Relaxed point defects in ZrMgCu2O4 (Pbcm)

Each is one defect in a periodic cell, named by the atoms that it adds and removes. Nearby atoms may have rearranged, and its site needn't be the most stable one. Unless it was free, the lattice is the bulk crystal's, which may come from another functional.

One interstitial Cu atom (Cu33Mg16O64Zr16, charge +1), loosely relaxed in r2SCAN:
129
Lattice="-12.767 0 0 -6.3835 -11.0567 0 -6.3835 0 11.401" pbc="T T T"
Mg -15.18 -9.673 0.007
Mg -8.803 -9.669 0.008
Mg -3.972 -1.386 0.004
Zr -0.923 -1.361 0.038
Zr -13.683 -6.923 0.066
O -16.752 -10.628 1.013
O -13.545 -10.587 1.03
O -10.368 -10.616 1.021
O -7.172 -10.576 1.039
O -15.197 -7.863 1.037
O -11.964 -7.82 1.023
O -8.799 -7.837 1.029
O -5.608 -7.816 1.014
O -10.393 -5.078 1.014
O -3.974 -5.092 1.007
O -13.511 -5.031 0.996
O -7.182 -5.049 0.999
O -11.989 -2.314 1.029
O -5.601 -2.298 1.024
O -2.415 -2.339 1.035
O -8.783 -2.317 1.06
Cu -10.388 -3.221 2.081
Cu -16.747 -10.636 2.839
Cu -10.363 -10.625 2.845
Cu -18.363 -7.798 2.847
Cu -16.738 -5.121 2.829
Cu -13.542 -5.058 2.829
Cu -7.167 -5.057 2.832
Cu -19.925 -10.661 2.87
Cu -13.56 -10.672 2.865
Cu -15.189 -7.848 2.861
Cu -11.927 -7.762 2.856
Cu -8.847 -7.815 2.856
Cu -10.346 -5.418 2.86
Cu -15.098 -2.311 2.862
Cu -5.673 -2.245 2.856
Cu -12.301 -2.105 2.878
Cu -8.484 -2.144 2.901
O -19.938 -10.603 4.699
O -16.746 -10.62 4.663
O -13.548 -10.607 4.699
O -10.354 -10.619 4.666
O -15.165 -7.855 4.681
O -18.373 -7.823 4.677
O -11.977 -7.814 4.685
O -8.787 -7.848 4.681
O -16.727 -5.096 4.65
O -13.546 -5.065 4.661
O -10.358 -5.14 4.674
O -7.176 -5.065 4.662
O -15.157 -2.316 4.687
O -12.019 -2.274 4.692
O -8.733 -2.293 4.705
O -5.61 -2.268 4.687
Zr -18.237 -4.148 5.638
Zr -18.241 -9.673 5.693
Mg -15.18 -9.675 5.694
Zr -11.855 -9.671 5.675
Mg -8.798 -9.675 5.7
Mg -16.736 -6.911 5.692
Zr -13.674 -6.909 5.714
Mg -10.347 -6.919 5.742
Zr -7.289 -6.912 5.719
Zr -11.857 -4.153 5.67
Mg -15.178 -4.149 5.69
Mg -8.788 -4.149 5.683
Mg -16.736 -1.378 5.696
Mg -10.348 -1.378 5.683
Zr -13.682 -1.381 5.772
Zr -7.273 -1.368 5.813
O -19.931 -8.768 6.726
O -13.542 -8.767 6.715
O -16.747 -8.73 6.717
O -10.365 -8.741 6.729
O -18.358 -5.987 6.694
O -15.177 -5.963 6.714
O -11.987 -5.989 6.72
O -8.78 -5.962 6.739
O -13.545 -3.263 6.719
O -7.15 -3.265 6.714
O -16.759 -3.213 6.71
O -10.361 -3.207 6.695
O -11.972 -0.468 6.724
O -5.572 -0.454 6.738
O -15.195 -0.428 6.74
O -8.812 -0.419 6.747
Cu -13.548 -8.778 8.55
Cu -16.743 -8.73 8.541
Cu -18.366 -6.011 8.522
Cu -15.176 -5.967 8.536
Cu -12.004 -6 8.549
Cu -13.531 -3.252 8.547
Cu -7.165 -3.26 8.538
Cu -16.754 -3.201 8.536
Cu -10.366 -3.193 8.529
Cu -19.93 -8.775 8.562
Cu -10.361 -8.737 8.554
Cu -8.766 -5.952 8.565
Cu -11.982 -0.481 8.552
Cu -5.607 -0.46 8.565
Cu -15.169 -0.415 8.559
Cu -8.799 -0.423 8.57
O -19.936 -8.754 10.4
O -13.559 -8.77 10.386
O -23.127 -8.735 10.38
O -16.739 -8.741 10.369
O -21.526 -5.975 10.392
O -18.369 -6.041 10.355
O -15.185 -5.974 10.364
O -11.987 -6.002 10.381
O -19.959 -3.213 10.368
O -16.715 -3.177 10.374
O -13.551 -3.221 10.381
O -10.369 -3.2 10.362
O -18.384 -0.475 10.396
O -11.983 -0.476 10.385
O -15.157 -0.434 10.385
O -8.785 -0.445 10.396
Zr -18.291 -4.173 11.218
Mg -15.149 -4.161 11.326
Mg -16.738 -1.336 11.327
Zr -24.631 -9.661 11.399
Zr -18.243 -9.668 11.388
Mg -23.121 -6.91 11.384
Mg -16.736 -6.925 11.377
Zr -13.676 -6.915 11.394
Zr -11.854 -4.149 11.393
Mg -8.804 -4.145 11.392
Zr -13.643 -1.366 11.392

One interstitial Mg atom (Cu32Mg17O64Zr16, charge +2), loosely relaxed in r2SCAN:
129
Lattice="-12.767 0 0 -6.3835 -11.0567 0 -6.3835 0 11.401" pbc="T T T"
Mg -15.178 -9.674 0.004
Mg -8.801 -9.669 0.015
Zr -7.259 -1.365 0.043
Mg -3.966 -1.388 0.001
Zr -13.683 -6.93 0.104
Zr -0.907 -1.354 0.091
O -16.756 -10.634 1.007
O -13.541 -10.572 1.038
O -10.378 -10.614 1.015
O -15.21 -7.867 1.042
O -11.948 -7.826 1.024
O -8.806 -7.822 1.039
O -5.612 -7.817 1.013
O -3.979 -5.09 1.002
O -13.477 -5.014 0.982
O -7.189 -5.044 0.993
O -2.415 -2.35 1.046
O -5.595 -2.304 1.032
O -7.165 -10.563 1.054
O -10.416 -4.924 1.062
O -11.909 -2.381 1.077
O -8.849 -2.338 1.105
Mg -10.358 -3.185 2.113
Cu -16.739 -10.632 2.833
Cu -10.374 -10.629 2.841
Cu -18.362 -7.794 2.846
Cu -16.743 -5.126 2.825
Cu -13.524 -5.058 2.82
Cu -7.154 -5.075 2.825
Cu -19.931 -10.652 2.878
Cu -13.553 -10.648 2.869
Cu -15.199 -7.847 2.863
Cu -11.92 -7.787 2.855
Cu -8.858 -7.811 2.863
Cu -10.382 -5.557 2.861
Cu -15.119 -2.318 2.868
Cu -5.645 -2.237 2.859
Cu -12.491 -2.064 2.882
Cu -8.305 -2.008 2.907
O -16.728 -5.1 4.645
O -19.939 -10.606 4.701
O -16.751 -10.623 4.657
O -13.551 -10.609 4.699
O -10.363 -10.619 4.665
O -15.172 -7.861 4.678
O -18.379 -7.828 4.676
O -11.975 -7.825 4.682
O -8.79 -7.844 4.683
O -13.536 -5.064 4.654
O -10.375 -5.107 4.651
O -7.179 -5.072 4.655
O -15.157 -2.319 4.686
O -12.004 -2.308 4.664
O -8.753 -2.299 4.673
O -5.613 -2.268 4.685
Zr -18.241 -4.153 5.63
Zr -18.24 -9.671 5.7
Mg -15.182 -9.678 5.697
Zr -11.854 -9.674 5.697
Mg -8.801 -9.678 5.699
Mg -16.736 -6.913 5.69
Zr -13.678 -6.912 5.698
Mg -10.35 -6.918 5.738
Zr -7.292 -6.914 5.73
Mg -15.179 -4.156 5.687
Zr -11.864 -4.159 5.72
Mg -8.789 -4.152 5.68
Mg -16.739 -1.379 5.699
Mg -10.35 -1.375 5.686
Zr -13.678 -1.383 5.77
Zr -7.281 -1.373 5.811
O -19.933 -8.772 6.73
O -13.546 -8.766 6.716
O -16.746 -8.732 6.717
O -10.359 -8.741 6.73
O -18.358 -5.987 6.694
O -15.171 -5.967 6.715
O -11.985 -6.006 6.72
O -8.791 -5.957 6.737
O -13.55 -3.262 6.728
O -7.158 -3.268 6.708
O -16.762 -3.218 6.698
O -10.349 -3.198 6.696
O -11.971 -0.48 6.72
O -5.585 -0.465 6.743
O -15.191 -0.437 6.74
O -8.812 -0.427 6.753
Cu -16.736 -8.727 8.54
Cu -18.335 -6.03 8.522
Cu -15.19 -5.975 8.539
Cu -12.002 -6.007 8.547
Cu -16.756 -3.202 8.518
Cu -10.36 -3.187 8.529
Cu -7.177 -3.24 8.532
Cu -19.932 -8.774 8.566
Cu -13.552 -8.782 8.551
Cu -10.356 -8.739 8.553
Cu -8.762 -5.953 8.566
Cu -13.531 -3.236 8.559
Cu -11.998 -0.496 8.552
Cu -5.632 -0.466 8.571
Cu -15.149 -0.42 8.562
Cu -8.775 -0.442 8.581
O -13.563 -8.77 10.389
O -23.121 -8.734 10.378
O -19.94 -8.744 10.405
O -16.721 -8.741 10.366
O -18.344 -6.071 10.358
O -21.502 -5.977 10.396
O -15.205 -5.973 10.372
O -11.993 -6.004 10.378
O -19.965 -3.182 10.367
O -16.708 -3.163 10.352
O -13.562 -3.2 10.395
O -10.365 -3.198 10.361
O -18.394 -0.486 10.406
O -12.005 -0.494 10.39
O -8.754 -0.462 10.414
O -15.131 -0.445 10.39
Zr -18.313 -4.182 11.099
Zr -18.238 -9.67 11.345
Mg -15.149 -4.162 11.281
Mg -16.737 -1.318 11.27
Zr -24.629 -9.652 11.386
Mg -23.12 -6.906 11.378
Mg -16.733 -6.924 11.39
Zr -13.678 -6.914 11.395
Zr -11.856 -4.15 11.377
Mg -8.806 -4.146 11.393

One interstitial Mg atom (Cu32Mg17O64Zr16, charge +1, atomic moments summing to 0.8 μB), loosely relaxed in r2SCAN:
129
Lattice="-12.767 0 0 -6.3835 -11.0567 0 -6.3835 0 11.401" pbc="T T T"
Zr -7.274 -1.367 0.01
Zr -13.683 -6.913 0.126
Zr -7.293 -6.912 0.053
Zr -13.673 -1.357 0.284
O -16.771 -10.615 0.995
O -13.552 -10.583 1.026
O -10.404 -10.612 1.007
O -7.184 -10.45 1.015
O -15.212 -7.86 1.049
O -11.953 -7.832 1.023
O -8.828 -7.825 1.048
O -5.606 -7.819 1.021
O -3.996 -5.087 1.003
O -13.485 -5.006 0.997
O -7.193 -5.019 1.005
O -2.518 -2.372 1.014
O -5.618 -2.291 1.019
O -10.412 -4.91 1.089
O -11.844 -2.402 1.069
O -8.846 -2.327 1.112
Mg -10.391 -3.145 2.185
Cu -10.363 -10.658 2.835
Cu -16.741 -10.63 2.827
Cu -16.755 -5.135 2.828
Cu -13.523 -5.066 2.833
Cu -7.154 -5.068 2.835
Cu -15.122 -2.234 2.848
Cu -20.017 -10.732 2.853
Cu -13.551 -10.665 2.863
Cu -18.36 -7.786 2.858
Cu -15.203 -7.843 2.869
Cu -11.916 -7.788 2.852
Cu -8.856 -7.823 2.874
Cu -10.365 -5.529 2.882
Cu -5.629 -2.227 2.856
Cu -8.284 -2.028 2.911
Cu -12.645 -1.922 2.858
O -11.872 -2.4 4.574
O -16.749 -10.619 4.657
O -13.547 -10.632 4.699
O -10.35 -10.642 4.664
O -19.936 -10.488 4.693
O -15.167 -7.866 4.684
O -8.79 -7.851 4.696
O -18.369 -7.837 4.691
O -11.967 -7.83 4.679
O -16.724 -5.126 4.651
O -13.522 -5.075 4.667
O -10.368 -5.126 4.678
O -7.179 -5.074 4.664
O -15.264 -2.389 4.679
O -8.712 -2.304 4.685
O -5.618 -2.27 4.692
Zr -13.651 -1.396 5.453
Zr -18.234 -4.157 5.614
Mg -21.554 -9.696 5.733
Zr -18.241 -9.694 5.744
Mg -15.177 -9.687 5.695
Zr -11.849 -9.689 5.667
Mg -16.735 -6.922 5.702
Zr -13.67 -6.915 5.695
Mg -10.34 -6.927 5.747
Zr -7.278 -6.927 5.724
Mg -15.177 -4.16 5.711
Mg -8.776 -4.166 5.69
Mg -16.715 -1.396 5.746
Mg -10.331 -1.392 5.668
Zr -11.856 -4.156 5.766
Zr -7.265 -1.384 5.856
O -11.997 -0.534 6.648
O -13.534 -8.78 6.7
O -10.362 -8.766 6.728
O -16.728 -8.729 6.723
O -18.357 -5.987 6.704
O -15.156 -5.974 6.734
O -11.977 -6.027 6.735
O -8.775 -5.973 6.749
O -7.14 -3.276 6.741
O -16.777 -3.247 6.718
O -13.534 -3.203 6.662
O -10.308 -3.204 6.696
O -15.094 -0.498 6.675
O -19.924 -8.758 6.756
O -5.566 -0.462 6.764
O -8.808 -0.431 6.774
Cu -13.539 -8.769 8.532
Cu -16.743 -8.714 8.541
Cu -10.369 -8.728 8.548
Cu -18.333 -6.021 8.535
Cu -16.742 -3.232 8.528
Cu -13.532 -3.166 8.507
Cu -10.359 -3.207 8.519
Cu -15.068 -0.477 8.507
Cu -12.064 -0.531 8.491
Cu -19.923 -8.767 8.584
Cu -15.189 -5.972 8.562
Cu -11.997 -6.007 8.562
Cu -8.758 -5.957 8.576
Cu -7.174 -3.179 8.574
Cu -8.71 -0.474 8.613
Cu -5.69 -0.483 8.596
O -10.387 -3.207 10.339
O -12.022 -0.484 10.343
O -23.12 -8.711 10.37
O -19.951 -8.732 10.417
O -16.731 -8.73 10.365
O -13.57 -8.712 10.363
O -18.347 -6.055 10.376
O -21.502 -5.969 10.405
O -15.196 -5.973 10.397
O -12.007 -5.997 10.392
O -19.963 -3.151 10.414
O -16.687 -3.172 10.351
O -13.568 -3.2 10.36
O -18.425 -0.503 10.434
O -15.144 -0.444 10.353
O -8.726 -0.47 10.45
Zr -18.311 -4.147 11.12
Zr -24.653 -9.654 11.337
Zr -18.251 -9.675 11.329
Mg -15.153 -4.156 11.302
Mg -16.745 -1.321 11.272
Mg -21.577 -9.664 11.398
Mg -15.191 -9.668 11.385
Mg -23.125 -6.904 11.386
Mg -16.74 -6.915 11.396
Zr -11.865 -4.138 11.37
Mg -8.816 -4.134 11.384
Mg -10.353 -1.38 11.355

One interstitial Zr atom (Cu32Mg16O64Zr17, charge +4), loosely relaxed in r2SCAN:
129
Lattice="-12.767 0 0 -6.3835 -11.0567 0 -6.3835 0 11.401" pbc="T T T"
Zr -13.674 -6.919 0.005
Mg -8.786 -4.143 0.006
Zr -7.279 -1.386 0.018
O -16.761 -10.606 1.011
O -13.553 -10.565 1.009
O -10.39 -10.641 0.997
O -7.185 -10.571 1.009
O -11.952 -7.857 0.996
O -8.804 -7.865 1.01
O -15.169 -7.839 1.01
O -5.624 -7.816 0.999
O -7.16 -5.067 0.999
O -3.996 -5.085 0.993
O -13.53 -5.047 1.003
O -5.595 -2.321 1.008
O -2.417 -2.349 1.01
O -8.896 -2.321 1.246
O -11.831 -2.362 1.255
O -10.383 -4.649 1.38
Cu -19.985 -10.56 2.829
Cu -16.724 -10.614 2.827
Cu -10.396 -10.646 2.827
Cu -13.517 -10.492 2.829
Cu -11.902 -7.871 2.831
Cu -8.82 -7.932 2.83
Cu -18.382 -7.769 2.831
Cu -15.171 -7.83 2.828
Cu -10.239 -6.007 2.826
Cu -16.753 -5.11 2.829
Cu -13.62 -5.083 2.832
Cu -7.088 -5.133 2.832
Zr -10.346 -3.095 2.839
Cu -15.213 -2.367 2.83
Cu -5.573 -2.301 2.831
Cu -12.848 -1.843 2.836
Cu -7.993 -1.675 2.837
O -10.382 -4.66 4.28
O -11.826 -2.365 4.413
O -8.892 -2.331 4.423
O -16.753 -10.613 4.645
O -15.168 -7.845 4.648
O -19.954 -10.58 4.651
O -13.552 -10.573 4.651
O -10.387 -10.645 4.657
O -11.951 -7.859 4.667
O -8.799 -7.868 4.651
O -18.389 -7.816 4.664
O -16.755 -5.09 4.665
O -7.159 -5.07 4.664
O -13.531 -5.049 4.663
O -15.174 -2.346 4.652
O -5.594 -2.322 4.656
Zr -18.246 -9.656 5.686
Mg -15.182 -9.672 5.678
Zr -11.867 -9.711 5.729
Mg -8.812 -9.695 5.676
Mg -16.729 -6.908 5.691
Zr -13.677 -6.922 5.658
Zr -7.289 -6.914 5.71
Zr -18.233 -4.166 5.728
Mg -15.182 -4.16 5.69
Zr -11.879 -4.149 5.735
Mg -8.783 -4.145 5.656
Mg -16.752 -1.406 5.686
Zr -7.278 -1.386 5.66
Zr -13.713 -1.343 5.696
Mg -10.362 -1.347 5.697
Mg -10.343 -7.055 5.767
O -11.882 -6.001 6.627
O -8.872 -5.944 6.634
O -10.335 -3.185 6.644
O -19.948 -8.779 6.697
O -13.547 -8.762 6.698
O -10.347 -8.81 6.745
O -16.74 -8.733 6.687
O -18.383 -6.012 6.742
O -15.127 -5.971 6.741
O -16.74 -3.209 6.742
O -13.488 -3.204 6.681
O -7.216 -3.222 6.669
O -15.176 -0.469 6.717
O -11.992 -0.513 6.656
O -8.782 -0.48 6.674
O -5.656 -0.525 6.709
Cu -19.932 -8.789 8.529
Cu -13.549 -8.791 8.529
Cu -16.739 -8.748 8.504
Cu -11.887 -5.998 8.484
Cu -8.846 -5.937 8.488
Cu -13.542 -3.175 8.543
Cu -10.349 -3.198 8.489
Cu -7.154 -3.174 8.524
Cu -12.054 -0.551 8.505
Cu -8.753 -0.494 8.514
Cu -10.352 -8.756 8.564
Cu -18.268 -6.003 8.58
Cu -15.233 -5.938 8.578
Cu -16.733 -3.19 8.576
Cu -5.669 -0.552 8.559
Cu -15.144 -0.49 8.558
O -16.729 -8.806 10.322
O -21.51 -5.967 10.326
O -12.004 -6.008 10.322
O -10.356 -3.208 10.323
O -19.932 -8.755 10.361
O -13.569 -8.772 10.361
O -23.117 -8.727 10.38
O -18.265 -5.995 10.437
O -15.256 -5.943 10.432
O -19.873 -3.198 10.384
O -16.72 -3.181 10.422
O -13.606 -3.215 10.398
O -18.379 -0.513 10.408
O -15.163 -0.479 10.398
O -12.043 -0.524 10.354
O -8.784 -0.473 10.354
Zr -18.255 -9.709 11.326
Mg -16.729 -7.052 11.298
Zr -11.856 -4.159 11.329
Zr -18.27 -4.142 11.325
Zr -24.633 -9.651 11.362
Mg -21.566 -9.669 11.387
Mg -15.193 -9.693 11.383
Mg -23.116 -6.904 11.375
Zr -13.673 -6.912 11.361
Mg -8.8 -4.157 11.374
Mg -10.371 -1.405 11.373
Mg -16.75 -1.342 11.368
Zr -7.324 -1.347 11.39

One interstitial Zr atom (Cu32Mg16O64Zr17, charge +3, atomic moments summing to 0.8 μB), loosely relaxed in r2SCAN:
129
Lattice="-12.767 0 0 -6.3835 -11.0567 0 -6.3835 0 11.401" pbc="T T T"
Zr -13.676 -6.929 0.03
Mg -8.796 -4.134 0.012
Zr -7.259 -1.372 0.227
O -16.762 -10.614 1.006
O -10.383 -10.626 0.99
O -7.18 -10.582 1.004
O -13.53 -10.469 0.989
O -11.952 -7.859 0.993
O -8.801 -7.862 1.011
O -15.184 -7.843 1.01
O -5.616 -7.819 0.998
O -7.153 -5.056 1.001
O -4.008 -5.08 0.99
O -13.546 -5.039 0.999
O -5.502 -2.342 0.987
O -2.402 -2.339 1.003
O -11.892 -2.367 1.216
O -9 -2.384 1.277
O -10.432 -4.695 1.369
Cu -19.977 -10.574 2.83
Cu -16.734 -10.614 2.826
Cu -13.472 -10.581 2.832
Cu -10.391 -10.646 2.829
Cu -11.931 -7.905 2.831
Cu -8.826 -7.917 2.83
Cu -18.368 -7.768 2.83
Cu -15.181 -7.827 2.829
Cu -10.334 -6.036 2.827
Cu -16.761 -5.106 2.831
Cu -13.639 -5.073 2.831
Cu -7.071 -5.11 2.833
Zr -10.39 -3.135 2.836
Cu -15.234 -2.356 2.83
Cu -5.579 -2.205 2.832
Cu -12.854 -1.886 2.833
Cu -7.988 -1.773 2.832
O -10.429 -4.702 4.295
O -11.886 -2.37 4.445
O -8.997 -2.388 4.386
O -16.755 -10.62 4.647
O -8.795 -7.86 4.649
O -19.948 -10.587 4.657
O -10.379 -10.627 4.668
O -13.529 -10.469 4.675
O -11.952 -7.858 4.669
O -18.383 -7.815 4.663
O -15.184 -7.845 4.65
O -16.77 -5.082 4.672
O -7.151 -5.06 4.665
O -13.545 -5.041 4.664
O -15.162 -2.339 4.659
O -5.498 -2.342 4.677
Zr -7.257 -1.374 5.441
Zr -13.679 -6.93 5.636
Zr -18.239 -9.658 5.686
Mg -15.172 -9.678 5.693
Mg -8.804 -9.691 5.683
Mg -16.731 -6.901 5.693
Zr -7.285 -6.902 5.694
Mg -15.187 -4.162 5.692
Mg -8.794 -4.136 5.652
Mg -16.733 -1.4 5.712
Zr -13.702 -1.353 5.71
Mg -10.353 -1.353 5.711
Zr -11.864 -9.715 5.776
Mg -10.345 -7.041 5.752
Zr -11.902 -4.151 5.762
Zr -18.234 -4.141 5.766
O -11.891 -6.008 6.631
O -8.867 -5.937 6.631
O -10.346 -3.192 6.641
O -7.228 -3.173 6.611
O -8.726 -0.52 6.619
O -19.943 -8.771 6.684
O -10.326 -8.783 6.748
O -16.734 -8.738 6.688
O -13.545 -8.731 6.722
O -18.383 -6.016 6.745
O -15.121 -5.977 6.741
O -13.499 -3.204 6.723
O -11.984 -0.504 6.679
O -5.663 -0.537 6.676
O -16.706 -3.216 6.76
O -15.158 -0.466 6.75
Cu -19.925 -8.777 8.513
Cu -13.542 -8.779 8.547
Cu -16.732 -8.737 8.505
Cu -11.89 -6.006 8.486
Cu -8.844 -5.938 8.488
Cu -10.33 -3.217 8.479
Cu -7.183 -3.13 8.474
Cu -12.091 -0.552 8.535
Cu -5.709 -0.555 8.527
Cu -8.697 -0.522 8.467
Cu -10.344 -8.734 8.565
Cu -18.271 -6.005 8.58
Cu -15.228 -5.932 8.58
Cu -16.717 -3.214 8.584
Cu -13.566 -3.133 8.593
Cu -15.086 -0.517 8.601
O -16.709 -8.783 10.319
O -19.929 -8.726 10.339
O -21.504 -5.976 10.327
O -12.006 -6.015 10.321
O -19.886 -3.201 10.344
O -10.323 -3.216 10.303
O -8.772 -0.469 10.318
O -13.563 -8.764 10.377
O -23.113 -8.733 10.379
O -18.275 -6.006 10.434
O -15.248 -5.936 10.437
O -16.73 -3.191 10.421
O -18.371 -0.507 10.382
O -15.111 -0.519 10.448
O -12.05 -0.538 10.386
O -13.615 -3.171 10.455
Zr -18.254 -9.716 11.283
Mg -16.729 -7.04 11.31
Zr -18.289 -4.148 11.301
Zr -11.855 -4.138 11.294
Zr -24.629 -9.657 11.36
Mg -21.553 -9.676 11.373
Mg -15.188 -9.692 11.379
Zr -13.669 -6.901 11.383
Mg -10.35 -6.898 11.375
Mg -8.806 -4.162 11.372
Mg -16.741 -1.352 11.353
Mg -10.354 -1.4 11.351
Zr -7.317 -1.353 11.366

O in place of one Cu atom (Cu31Mg16O65Zr16, charge -1), loosely relaxed in r2SCAN:
128
Lattice="-12.767 0 0 -6.3835 -11.0567 0 -6.3835 0 11.401" pbc="T T T"
Mg -8.823 -9.678 0.018
Mg -2.392 -4.128 0.009
Mg -3.971 -1.387 0.03
Zr -11.848 -4.126 0.089
Zr -7.286 -1.389 0.064
Zr -18.287 -9.637 0.233
Zr -7.3 -6.948 0.241
O -7.256 -10.721 1.013
O -13.56 -10.572 1.031
O -10.392 -10.62 1.037
O -8.958 -7.862 1.033
O -15.133 -7.829 1.014
O -11.995 -7.833 1.023
O -13.542 -5.061 1.035
O -10.329 -5.102 1.025
O -7.15 -5.008 1.042
O -3.952 -5.04 0.994
O -11.999 -2.256 1
O -8.811 -2.342 1.028
O -5.591 -2.312 1.023
O -2.356 -2.3 0.992
O -16.712 -10.628 1.062
O -5.382 -7.572 1.071
O -6.394 -8.395 1.767
Cu -15.054 -7.839 2.848
Cu -16.686 -5.005 2.829
Cu -15.119 -2.301 2.831
Cu -12.021 -2.23 2.837
Cu -20.07 -10.759 2.851
Cu -16.655 -10.714 2.875
Cu -10.331 -10.588 2.868
Cu -13.578 -10.527 2.864
Cu -9.025 -7.903 2.862
Cu -11.957 -7.823 2.872
Cu -13.573 -5.072 2.867
Cu -10.327 -5.143 2.852
Cu -7.17 -4.873 2.862
Cu -8.782 -2.352 2.855
Cu -5.597 -2.342 2.854
O -19.946 -10.605 4.677
O -16.717 -10.638 4.686
O -13.538 -10.558 4.698
O -10.366 -10.601 4.698
O -8.825 -7.868 4.679
O -18.363 -7.818 4.71
O -15.117 -7.844 4.682
O -11.981 -7.826 4.721
O -16.736 -5.062 4.663
O -13.556 -5.075 4.699
O -10.338 -5.112 4.678
O -7.146 -5.02 4.681
O -15.138 -2.306 4.67
O -11.985 -2.282 4.674
O -8.791 -2.34 4.681
O -5.577 -2.287 4.688
Zr -18.246 -9.622 5.608
Zr -7.241 -6.94 5.575
Zr -11.852 -4.146 5.638
Mg -15.173 -9.677 5.717
Mg -8.792 -9.672 5.722
Mg -16.741 -6.92 5.661
Zr -18.222 -4.152 5.739
Mg -8.781 -4.162 5.724
Mg -15.171 -4.14 5.692
Mg -16.722 -1.378 5.693
Mg -10.353 -1.373 5.72
Zr -7.276 -1.379 5.658
Zr -11.851 -9.67 5.753
Zr -13.667 -6.912 5.778
Mg -10.324 -6.909 5.758
Zr -13.658 -1.365 5.755
O -19.94 -8.764 6.697
O -16.725 -8.75 6.704
O -18.369 -5.985 6.721
O -11.965 -5.976 6.736
O -8.728 -5.978 6.71
O -16.717 -3.186 6.731
O -13.531 -3.249 6.714
O -10.374 -3.214 6.711
O -7.158 -3.215 6.712
O -11.976 -0.455 6.723
O -8.763 -0.458 6.717
O -5.604 -0.478 6.74
O -15.185 -0.435 6.744
O -13.539 -8.764 6.791
O -10.356 -8.734 6.778
O -15.19 -5.963 6.751
Cu -19.921 -8.776 8.528
Cu -16.752 -8.762 8.522
Cu -8.685 -5.927 8.525
Cu -13.529 -3.251 8.547
Cu -7.14 -3.307 8.538
Cu -10.373 -3.181 8.536
Cu -8.819 -0.425 8.532
Cu -10.424 -8.795 8.61
Cu -13.485 -8.728 8.641
Cu -18.398 -5.965 8.554
Cu -15.092 -5.993 8.587
Cu -12.06 -6.009 8.572
Cu -16.736 -3.191 8.559
Cu -11.992 -0.476 8.555
Cu -15.18 -0.431 8.571
Cu -5.57 -0.37 8.577
O -16.77 -8.751 10.343
O -8.851 -0.412 10.349
O -23.174 -8.753 10.437
O -19.936 -8.761 10.363
O -18.339 -5.972 10.392
O -15.089 -6.021 10.422
O -12.001 -6.018 10.403
O -21.508 -5.942 10.35
O -19.905 -3.288 10.365
O -16.758 -3.212 10.384
O -13.556 -3.217 10.38
O -10.342 -3.181 10.36
O -15.153 -0.453 10.396
O -12.004 -0.484 10.394
O -18.353 -0.375 10.416
O -13.518 -8.726 10.494
Zr -7.288 -1.38 11.239
Mg -23.034 -6.876 11.292
Mg -16.738 -6.911 11.344
Zr -11.85 -4.163 11.334
Mg -21.58 -9.667 11.388
Zr -18.253 -9.681 11.383
Zr -20.019 -6.909 11.391
Mg -15.164 -4.161 11.368
Mg -16.743 -1.359 11.385
